Relaxed structures: In0.5625Al0.0625Ga0.375As/Al0.3125Ga0.6875As0.8125Sb0.1875 on InP(001)

Each layer is strained to the substrate's lattice, and an alloy is one quasirandom cell.

A superlattice of the two layers (Al11As44Ga22In15Sb4), relaxed in r2SCAN:
96
Lattice="8.3226 0 0 0 8.3226 0 0 0 34.5591" pbc="T T T"
In 8.297 0.014 0.742
Al 4.178 4.246 0.738
In 8.299 4.152 0.676
In 4.181 8.248 0.794
As 2.161 4.192 2.115
As 6.157 4.101 2.201
As 2.062 8.302 2.302
As 6.253 0.082 2.385
In 2.097 2.148 3.744
Ga 6.221 2.152 3.726
In 2.07 6.177 3.801
In 6.247 6.189 3.794
As 4.271 2.185 5.217
As 8.211 2.196 5.19
As 4.161 6.141 5.353
As 8.317 6.138 5.37
In 4.198 0.041 6.726
In 8.279 0.055 6.74
Ga 4.198 4.121 6.73
Ga 8.281 4.113 6.734
As 2.082 4.051 8.045
As 2.091 0.107 8.241
As 6.238 4.152 8.159
As 6.224 8.321 8.353
Ga 2.098 2.138 9.585
Ga 6.225 2.13 9.604
In 2.103 6.184 9.603
Ga 6.228 6.184 9.615
As 0.002 2.116 10.904
As 4.161 2.203 10.985
As 8.218 6.22 11.022
As 4.275 6.124 11.106
In 4.199 0.045 12.488
In 8.275 0.049 12.499
Al 4.201 4.119 12.533
In 8.282 4.123 12.559
As 2.189 4.151 13.93
As 2.08 0.004 13.992
As 6.232 0.122 14.127
As 6.133 4.035 14.067
In 2.098 2.094 15.542
In 2.114 6.223 15.515
In 6.211 6.227 15.52
Ga 6.219 2.092 15.587
As 8.236 2.096 17.028
As 0.003 6.226 17.047
As 4.243 2.082 17.066
As 4.16 6.24 17.131
Ga 4.176 0.012 18.433
Al 4.178 4.15 18.437
Al 8.307 4.173 18.391
Al 8.306 8.309 18.358
As 2.058 0.001 19.736
As 2.066 4.16 19.741
As 6.26 4.182 19.779
As 6.267 8.302 19.772
Ga 1.999 2.08 21.089
Al 6.34 2.08 21.082
Ga 2.082 6.242 21.135
Ga 6.243 6.243 21.176
As 0.005 2.078 22.511
As 0.011 6.243 22.507
Sb 4.16 2.078 22.553
As 4.154 6.243 22.557
Ga 0.007 4.165 23.867
Ga 0.007 8.318 23.868
Ga 4.157 4.245 24.011
Ga 4.157 8.236 24.012
As 2.026 4.178 25.304
As 6.301 4.175 25.3
As 2.026 8.304 25.302
As 6.301 8.307 25.297
Ga 1.979 2.077 26.656
Ga 6.344 2.077 26.657
Ga 1.962 6.244 26.674
Al 6.373 6.244 26.66
As 0.003 2.074 28.141
Sb 4.159 2.086 28.117
Sb 4.16 6.235 28.104
As 8.322 6.246 28.139
Al 0.003 4.179 29.497
Al 0.003 8.301 29.52
Al 4.158 4.168 29.699
Ga 4.158 8.315 29.655
As 2.024 4.178 30.948
As 6.299 4.175 30.934
As 6.275 8.3 30.944
As 2.05 8.3 30.957
Ga 1.988 2.078 32.279
Al 6.338 2.078 32.256
Ga 6.256 6.235 32.347
Ga 2.071 6.236 32.373
As 8.313 2.062 33.677
Sb 4.161 2.15 33.728
As 4.183 6.164 33.75
As 8.308 6.262 33.711
